Relaxed structures: amorphous Ge36As34Te30

A learned potential made each cell by melting and quenching, and DFT then relaxed it at 0 K.

A cell of the glass, with its volume free (34 As, 36 Ge and 30 Te atoms), relaxed in r2SCAN+rVV10:
100
Lattice="14.0682 0 0 0 14.0682 0 0 0 14.0682" pbc="T T T"
Te 7.508 13.626 0.147
Ge 11.067 3.511 0.245
Ge 3.23 10.244 0.204
Ge 1.614 14.063 0.457
As 3.913 13.124 0.637
Te 3.593 5.924 0.678
Te 11.69 9.986 0.655
As 1.342 2.448 0.759
Ge 13.772 8.418 0.988
As 5.682 10.145 1.013
Ge 11.932 13.811 1.051
Ge 10.789 5.799 1.203
Ge 4.68 1.335 1.461
Ge 7.077 4.278 1.733
As 6.25 7.961 1.966
Te 0.035 12.633 1.965
Ge 11.519 1.935 2.129
Te 1.788 9.287 2.27
Ge 12.6 6.858 2.484
Ge 6.908 11.947 2.501
Te 9.809 12.763 2.486
As 2.987 2.784 2.578
Ge 13.847 2.594 2.749
Te 6.913 1.537 3.012
Te 0.404 5.13 3.056
Te 8.445 9.164 3.078
Te 9.296 4.973 3.152
As 4.679 8.646 3.772
As 1.592 1.226 3.923
Ge 9.912 1.084 3.971
Te 4.424 12.631 4.008
As 3.604 6.479 4.206
As 12.506 10.214 4.245
Te 5.583 4.805 4.378
As 11.911 7.827 4.676
Ge 10.522 11.582 4.752
Ge 6.796 8.47 5.019
As 0.194 7.617 5.493
Te 11.827 13.84 5.558
Ge 6.396 1.407 5.658
Ge 7.438 6.206 5.898
Te 1.059 12.36 6.11
Te 2.029 2.377 6.269
As 2.541 10.224 6.291
Ge 4.606 11.622 6.413
As 0.142 5.333 6.473
As 6.725 10.325 6.614
Ge 12.961 10.853 6.62
As 8.005 13.803 6.584
Te 3.329 6.768 6.829
Ge 4.254 1.226 6.967
Ge 9.136 11.25 6.954
Ge 9.692 1.615 7.076
Te 7.526 3.316 7.132
As 11.853 4.883 7.127
Te 9.738 8.484 7.274
As 13.651 8.694 7.601
As 5.74 6.439 7.805
Ge 11.507 12.468 8.241
As 4.313 13.165 8.293
Ge 6.371 8.699 8.449
As 13.059 3.169 8.475
As 1.761 9.366 8.516
As 4.794 2.965 8.662
Ge 6.696 13.735 8.672
Te 13.979 13.613 8.938
Ge 0.036 5.372 8.971
As 11.877 6.579 9.044
As 8.545 8.375 9.617
As 8.318 5.894 9.673
Te 10.039 1.022 9.769
As 6.586 1.807 9.927
Ge 0.413 11.097 9.878
Te 4.678 9.776 10.092
Te 8.035 11.993 10.077
Te 2.683 1.98 10.178
Ge 11.295 3.251 10.169
Te 2.43 5.768 10.27
Te 12.007 10.106 10.254
As 10.539 5.511 10.83
As 6.468 5.949 11.379
Ge 13.034 0.327 11.502
Ge 4.757 1.043 11.452
As 1.713 7.943 11.514
Ge 5.704 8.263 11.973
As 4.243 12.796 12.175
As 1.24 13.705 12.174
Te 12.928 2.952 12.295
As 0.852 11.313 12.335
Ge 6.626 12.106 12.325
Ge 12.459 11.242 12.604
As 11.206 13.319 12.787
Ge 2.507 4.077 12.904
Te 13.988 6.756 13.049
Ge 3.561 7.984 13.176
As 7.2 9.876 13.191
Te 5.038 2.892 13.344
Te 8.706 3.123 13.303
Ge 7.585 5.66 13.608
Te 9.553 7.378 13.641

A cell of the glass, with its volume free (34 As, 36 Ge and 30 Te atoms), relaxed in r2SCAN+rVV10:
100
Lattice="14.2904 0 0 0 14.2904 0 0 0 14.2904" pbc="T T T"
Te 13.097 0.654 0.247
As 4.046 6.404 0.586
Te 6.705 9.559 0.918
Ge 1.482 5.847 0.96
As 8.263 6.002 1.019
Ge 4.054 10.074 1.005
As 11.071 11.133 1.431
Te 9.42 13.178 1.483
Ge 1.012 0.844 1.829
Ge 6.108 7.14 1.854
Te 0.542 8.159 2.04
As 7.425 2.049 2.096
As 5.101 2.921 2.429
Te 0.432 3.59 2.643
Ge 8.348 4.268 2.752
Te 9.51 8.443 2.901
Te 4.01 0.627 3.204
Te 3.487 11.492 3.407
As 11.813 11.805 3.713
Te 10.712 3.561 3.791
Ge 7.048 11.405 3.876
Ge 12.988 5.189 4.028
Ge 9.448 12.444 4.095
Te 0.052 14.038 4.083
As 11.536 7.596 4.306
As 5.8 7.436 4.351
Ge 3.656 9.029 4.43
As 1.347 7.949 4.509
Ge 7.686 9.106 4.706
Ge 5.408 3.746 4.759
As 7.386 5.189 4.793
Ge 6.808 0.464 4.96
Te 3.329 5.312 4.971
As 0.366 10.163 5.042
Ge 2.064 1.034 5.091
Ge 1.399 3.521 5.16
Ge 12.177 9.81 5.179
Te 9.56 0.491 5.733
Ge 3.91 12.192 5.924
Ge 9.388 4.236 6.163
Ge 10.249 6.688 6.246
As 13.549 4.132 6.336
Te 6.503 12.424 6.345
Te 5.413 2.019 6.672
As 3.554 9.912 6.829
As 8.774 8.575 6.86
As 10.545 10.292 7.075
As 2.844 14.066 7.091
As 13.896 6.41 7.311
As 1.122 9.989 7.376
Ge 1.082 12.423 7.783
Te 12.887 13.217 7.951
As 11.621 6.639 8.313
As 10.168 0.421 8.411
Ge 5.498 9.262 8.424
Te 4.709 6.616 8.496
Te 2.44 3.977 8.725
As 11.724 9.068 8.903
As 7.752 0.518 9.03
Te 11.223 2.759 9.014
As 1.367 1.601 9.118
As 7.304 2.892 9.333
Ge 0.567 5.679 9.465
Te 4.824 13.402 9.522
Te 8.25 11.095 9.595
Te 8.288 6.587 9.995
Ge 9.618 8.897 10.264
Te 1.552 12.292 10.362
Ge 3.421 1.106 10.48
As 4.121 9.986 10.46
Ge 13.566 13.586 10.483
As 1.627 7.498 10.731
Ge 9.318 3.195 10.777
Ge 3.819 6.355 10.943
As 5.314 2.779 10.967
As 14.211 1.6 11.224
Te 13.215 4.901 11.329
Ge 13.69 10.109 11.437
Ge 5.317 11.808 11.541
Ge 7.653 14.275 11.458
Te 11.669 12.145 11.768
As 4.968 8.31 11.948
As 9.554 5.344 11.984
As 7.736 11.859 12.047
Ge 1.969 0.894 12.457
As 5.847 1.142 12.712
Te 9.714 1.342 12.705
Ge 4.51 4.647 12.781
Ge 0.501 6.579 12.794
Te 9.622 9.137 12.838
Ge 7.254 7.876 13.041
As 7.403 4.882 13.263
Te 12.849 8.331 13.324
As 3.246 8.396 13.664
Te 2.492 3.055 13.815
Te 0.725 11.151 13.78
Ge 7.562 2.485 13.927
Te 4.498 12.478 14.02
Ge 12.714 12.401 14.266
Ge 1.935 13.466 14.28

A cell of the glass, with its volume free (34 As, 36 Ge and 30 Te atoms), relaxed in r2SCAN+rVV10:
100
Lattice="14.2412 0 0 0 14.2412 0 0 0 14.2412" pbc="T T T"
Te 13.706 3.28 0.659
Te 6.506 9.242 0.741
Ge 5.95 6.579 0.791
As 13.355 10.556 0.937
Te 9.545 11.078 0.905
As 1.088 12.096 0.854
Te 5.154 3.236 1.078
Ge 2.948 4.677 1.083
As 12.294 14.136 1.125
As 3.6 7.032 1.341
As 9.576 3.962 1.405
As 10.225 8.534 1.487
Ge 2.033 1.142 1.683
Ge 9.007 1.552 1.731
Te 14.135 7.378 1.691
As 11.734 11.95 2.171
Te 5.691 13.101 2.228
Ge 11.738 3.234 2.416
As 0.164 13.788 2.405
As 2.216 10.511 2.502
As 1.24 3.59 2.577
Ge 8.027 8.316 2.665
As 6.989 6.037 2.967
As 11.028 0.95 3.067
As 6.939 1.145 3.05
As 14.21 9.588 3.076
Ge 3.391 13.984 3.364
Ge 0.042 5.569 3.516
Te 4.643 6.968 3.823
As 12.002 4.9 4.196
Te 7.679 10.218 4.362
As 2.104 12.095 4.355
As 8.182 13.851 4.475
As 4.292 3.08 4.906
Te 10.797 8.032 4.878
As 1.384 6.212 5.47
As 3.979 0.687 5.609
As 9.272 1.592 5.592
Te 12.371 12.706 5.56
As 0.384 2.165 5.715
Te 4.157 11.127 5.68
Ge 2.18 3.889 5.997
Ge 9.73 10.18 6.097
Ge 6.333 14.213 6.128
Ge 12.895 3.89 6.238
Te 7.855 5.491 6.303
Ge 6.096 3.612 6.594
Ge 6.289 7.659 6.796
Ge 10.551 14.073 6.842
Ge 12.508 7.928 6.882
As 13.94 5.883 7.238
Te 0.579 9.578 7.305
As 6.816 12.114 7.303
As 7.453 1.731 7.387
As 11.048 3.17 7.707
Ge 2.64 11.287 7.769
Ge 13.514 11.767 7.76
Ge 0.19 1.167 7.972
Te 8.228 8.968 8.122
As 9.104 12.596 8.225
Ge 2.45 4.383 8.431
As 11.933 1.049 8.517
Te 10.606 7.092 8.672
As 1.1 13.18 8.653
Te 5.059 4.088 9.042
Ge 5.175 6.787 9.014
Te 2.504 6.904 9.096
Te 4.405 0.487 9.544
Ge 5.703 12.446 9.506
As 4.11 10.564 9.614
Te 11.714 11.077 9.552
Ge 11.269 4.531 9.84
As 8.605 0.121 9.891
Te 0.876 2.871 9.88
Te 8.509 4.57 9.893
Ge 11.033 14.196 10.737
Ge 11.68 8.371 10.795
Ge 6.049 1.957 11.231
As 7.564 12.501 11.162
Ge 1.855 13.861 11.173
Ge 2.588 11.431 11.377
Te 5.71 7.748 11.456
Te 9.246 9.309 11.607
Te 0.829 9.5 11.675
Te 11.676 2.5 11.774
Ge 12.961 11.006 12.12
As 7.809 3.951 12.309
Ge 10.44 11.527 12.578
Te 13.745 13.445 12.552
Ge 6.689 14.233 12.667
Te 2.48 4.434 12.752
Ge 4.189 2.415 12.962
Te 11.493 6.2 12.98
Ge 7.221 6.251 12.982
Ge 10.069 4 13.254
Te 4.114 10.849 13.42
As 2.855 0.402 13.602
Ge 9.315 7.587 13.603
Te 9.068 0.087 13.833
Ge 4.832 13.271 13.952

A cell of the glass, with its volume free (34 As, 36 Ge and 30 Te atoms), relaxed in r2SCAN+rVV10:
100
Lattice="14.1393 0 0 0 14.1393 0 0 0 14.1393" pbc="T T T"
As 2.734 1.806 0.102
Te 4.814 5.208 0.052
Te 12.147 2.853 0.185
Te 8.213 2.495 0.396
As 6.661 12.522 0.664
Te 0.775 5.527 0.827
Te 4.682 8.993 1.018
Ge 4.38 11.576 0.968
Ge 7.222 4.899 1.217
Ge 2.811 4.003 1.298
As 8.621 9.876 1.434
As 10.802 8.653 1.568
Te 0.703 9.556 1.725
Ge 10.376 1.974 1.936
Ge 10.819 13.605 2.009
Ge 3.148 0.602 2.28
As 13.394 13.568 2.257
Te 5.432 1.936 2.599
As 6.943 13.924 2.719
As 3.165 12.391 2.949
Te 10.75 5.776 3.102
Ge 9.412 11.71 3.063
Ge 13.568 11.278 3.222
Ge 0.473 4.741 3.307
Ge 5.548 8.559 3.419
Ge 11.364 10.254 3.39
As 7.989 8.719 3.546
As 7.379 5.554 3.622
As 4.927 6.171 3.675
As 2.782 3.934 3.795
As 10.357 3.298 4.093
As 2.023 1.623 4.211
Ge 12.942 3.054 4.263
As 7.651 3.207 4.332
Ge 5.127 13.141 4.258
Ge 13.231 0.54 4.447
Te 0.375 6.938 4.755
Ge 7.99 10.75 4.94
As 4.157 9.852 4.968
Te 10.756 13.903 5.214
Ge 11.819 6.955 5.269
Ge 4.069 0.976 5.569
Te 0.65 11.107 5.552
As 11.642 9.395 5.671
As 5.779 11.46 5.892
Ge 5.019 6.203 6.131
Ge 0.082 13.465 6.444
As 7.414 6.042 6.614
Te 13.85 3.298 6.716
As 7.626 3.605 6.743
Te 7.238 0.152 6.811
Ge 4.65 8.46 6.92
Te 9.403 9.941 6.978
Ge 5.439 2.396 7.337
As 3.477 4.667 7.254
Ge 0.894 5.733 7.348
As 11.218 0.95 7.467
Te 2.523 13.768 7.535
Ge 11.253 3.697 7.641
Te 11.52 6.418 7.803
As 6.493 9.302 8.355
As 12.643 13.273 8.393
Ge 9.031 0.633 8.598
As 2.922 8.46 8.66
As 1.76 1.779 8.919
Ge 7.75 7.138 8.908
Ge 13.734 8.765 8.93
Ge 3.529 6.132 9.257
Ge 13.739 0.837 9.794
Ge 5.748 1.412 9.762
As 4.618 9.746 9.928
Te 0.614 11.101 9.968
Te 8.149 2.636 10.128
Te 11.433 9.548 10.115
Te 12.224 3.028 10.158
Te 9.442 12.765 10.23
Te 1.337 5.08 10.383
Ge 6.774 11.839 10.368
Te 5.873 5.994 10.509
Te 10.567 7.01 10.899
As 2.785 1.106 11.035
As 4.273 3.037 11.029
Ge 0.11 7.396 11.048
Ge 5.376 8.389 11.909
Te 7.683 9.906 11.919
As 13.966 0.004 12.123
Ge 8.917 0.477 12.249
Ge 11.606 0.907 12.413
As 1.022 2.16 12.416
Ge 1.162 10.497 12.446
Te 6.12 13.843 12.479
Te 2.128 8.1 12.571
As 12.462 6.934 12.754
Ge 9.848 4.089 12.855
Te 3.071 12.195 12.923
As 5.051 2.411 13.256
As 11.618 9.248 13.353
Te 8.56 6.339 13.677
Te 10.498 12.697 13.731
As 13.447 10.789 14.04

A cell of the glass, with its volume free (34 As, 36 Ge and 30 Te atoms), relaxed in r2SCAN+rVV10:
100
Lattice="14.0889 0 0 0 14.0889 0 0 0 14.0889" pbc="T T T"
Ge 5.855 8.709 0.105
As 8.914 7.349 0.157
Te 0.071 12.098 0.198
Te 5.777 2.458 0.492
As 9.084 0.87 0.746
As 12.526 8.324 0.761
As 7.99 9.652 0.813
Ge 11.677 12.366 0.877
As 3.386 4.628 1.08
Ge 1.852 2.605 1.214
As 7.559 13.018 1.323
As 11.354 0.62 1.618
Ge 1.521 6.095 1.647
Ge 8.17 3.274 1.682
Ge 11.966 6.127 1.906
As 2.67 0.381 1.954
Ge 4.586 8.811 2.205
Te 4.609 11.456 2.218
As 2.182 8.363 2.281
As 13.865 2.877 2.563
Ge 8.473 7.008 2.58
Te 10.986 10.516 2.609
Ge 4.773 1.451 2.769
Ge 13.472 9.594 2.754
Ge 1.149 11.474 3.057
As 13.901 5.258 3.171
Te 6.515 5.378 3.178
As 7.885 9.265 3.324
As 6.496 13.836 3.426
As 10.513 6.538 3.88
Te 8.198 1.677 3.96
As 5.764 8.519 4.307
Te 13.41 13.031 4.349
As 9.929 4.224 4.468
As 2.853 4.761 4.515
Ge 2.016 8.264 4.736
Ge 5.15 10.981 4.918
Ge 0.358 2.389 4.957
Ge 4.329 2.756 4.966
Te 13.473 8.064 4.959
Te 2.483 0.879 5.537
Ge 7.713 4.809 5.515
Te 2.488 10.645 5.603
As 9.389 13.01 5.728
As 10.922 9.612 5.795
Ge 11.648 11.953 5.966
As 0.949 4.486 6.062
Te 3.59 6.707 6.115
Te 8.4 10.631 6.275
As 12.633 1.476 6.368
Ge 6.499 2.704 6.518
Ge 11.072 3.413 6.559
Te 8.072 7.129 6.868
Te 5.518 13.925 7.104
As 2.045 3.202 7.883
Te 12.121 5.301 8.002
Ge 11.171 8.362 8.01
Ge 8.361 13.761 7.96
As 12.613 12.25 8.243
Te 9.182 2.277 8.264
Ge 14.079 1.823 8.408
Te 5.382 4.45 8.543
Te 5.542 10.549 8.658
Te 13.388 9.772 8.756
Ge 9.362 9.904 8.785
Te 2.129 12.261 8.979
Ge 7.557 5.805 9.094
Te 10.365 12.28 9.533
Ge 4.748 13.008 9.506
As 1.171 4.932 9.564
As 13.132 3.702 9.827
Ge 6.788 2.325 10.047
Ge 0.03 13.779 9.974
Ge 9.65 4.884 10.184
As 2.629 8.34 10.59
Ge 4.921 9.193 10.759
Te 3.641 1.873 10.891
As 6.739 7.472 10.916
As 8.524 9.134 11.104
Te 10.455 7.408 11.177
Ge 1.973 10.701 11.193
Te 7.209 13.746 11.388
Te 11.333 1.473 11.485
Ge 2.003 3.851 11.577
Te 13.496 10.651 11.684
Te 7.946 3.712 11.965
As 1.839 0.332 12.091
Ge 9.528 14.072 12.596
As 5.356 10.627 12.715
As 3.624 5.299 12.758
As 2.705 7.623 12.98
Te 10.165 11.581 13.042
Ge 0.761 2.301 13.135
As 6.701 6.535 13.282
Te 0.221 6.729 13.424
As 3.049 11.064 13.44
Ge 5.945 13.991 13.736
Ge 12.396 2.089 13.825
Ge 3.41 13.523 13.824
Te 11.165 4.471 14.082

A cell of the glass, with its volume free (34 As, 36 Ge and 30 Te atoms), relaxed in r2SCAN+rVV10:
100
Lattice="14.3216 0 0 0 14.3216 0 0 0 14.3216" pbc="T T T"
Ge 6.22 6.831 0.3
Te 3.639 5.801 0.406
As 9.084 0.326 0.51
As 12.498 4.988 0.584
As 12.061 12.607 0.847
Ge 5.402 0.116 0.863
As 0.206 12.457 1.03
Ge 0.486 9.924 1.219
Ge 10.867 1.884 1.26
Te 3.665 1.997 1.439
As 12.721 8.532 1.407
As 5.264 8.719 1.645
Ge 7.447 9.677 1.569
Te 4.085 12.329 1.697
Ge 7.478 3.266 1.886
As 9.196 7.961 2.102
As 0.069 4.775 2.17
As 7.418 0.794 2.272
Ge 12.083 0.132 2.514
Te 9.881 3.768 2.744
As 12.125 10.463 2.848
Te 0.239 0.747 3.118
Te 8.077 11.691 3.092
As 13.349 6.836 3.182
As 1.994 9.512 3.185
Te 6.162 4.974 3.425
Ge 9.887 9.836 3.575
As 13.41 3.164 3.846
Ge 8.006 6.828 3.992
As 1.323 11.581 4.325
As 0.892 7.688 4.503
Te 10.533 13.896 4.542
Ge 12.044 5.273 4.836
Ge 5.198 10.218 4.771
Ge 13.411 10.837 4.91
Te 4.09 7.639 5.025
Te 5.109 14.316 5.248
As 0.837 4.05 5.421
As 7.132 8.681 5.398
As 9.842 6.204 5.682
As 9.213 9.937 5.912
Ge 12.407 12.809 6.013
As 13.629 8.681 6.068
Ge 7.342 0.744 6.498
Ge 0.245 14.069 6.515
As 13.59 5.48 6.793
Ge 0.383 2.196 7.025
As 10.504 8.19 7.015
Te 1.865 11.537 6.984
As 5.814 10.987 7.097
Te 10.684 2.43 7.242
Te 6.808 3.532 7.152
Ge 9.219 4.575 7.537
As 6.563 7.431 7.451
Ge 3.322 7.953 7.468
Ge 4.419 13.055 7.56
Ge 1.141 9.057 7.681
Te 10.995 11.706 7.927
Ge 12.909 3.496 8.11
Te 2.606 1.863 8.455
Te 2.991 5.558 8.512
Ge 8.658 7.891 8.627
As 5.184 9.172 8.597
Te 6.668 0.005 9.109
Te 13.561 14.257 9.198
As 11.697 6.595 9.732
Ge 6.72 2.636 9.79
As 9.29 5.776 9.755
As 0.156 8.461 9.832
Ge 12.814 11.776 9.915
Te 8.472 10.088 9.984
Ge 1.683 0.065 10.149
Te 2.719 11.96 10.238
Ge 12.599 4.408 10.359
Ge 1.55 6.535 10.466
Te 9.382 1.881 10.907
Te 4.066 3.774 11.413
Ge 0.519 10.585 11.356
Te 10.891 12.7 11.506
As 0.386 4.636 11.599
Te 5.891 7.658 11.952
Ge 11.042 3.558 12.136
Ge 3.548 6.329 12.081
Ge 5.659 10.488 12.053
Ge 11.811 7.054 12.175
Ge 9.036 8.872 12.297
Te 5.822 0.058 12.56
Te 1.716 0.898 12.638
Te 11.654 9.587 12.629
As 0.223 13.072 12.918
Ge 7.894 1.582 13.081
Te 9.724 5.672 13.084
As 12.333 14.132 13.148
As 13.881 6.255 13.281
Te 2.116 9.163 13.58
Te 7.905 10.957 13.585
As 7.15 3.824 13.838
As 12.538 2.704 13.935
Ge 4.703 3.518 13.937
Ge 4.432 10.333 14.299
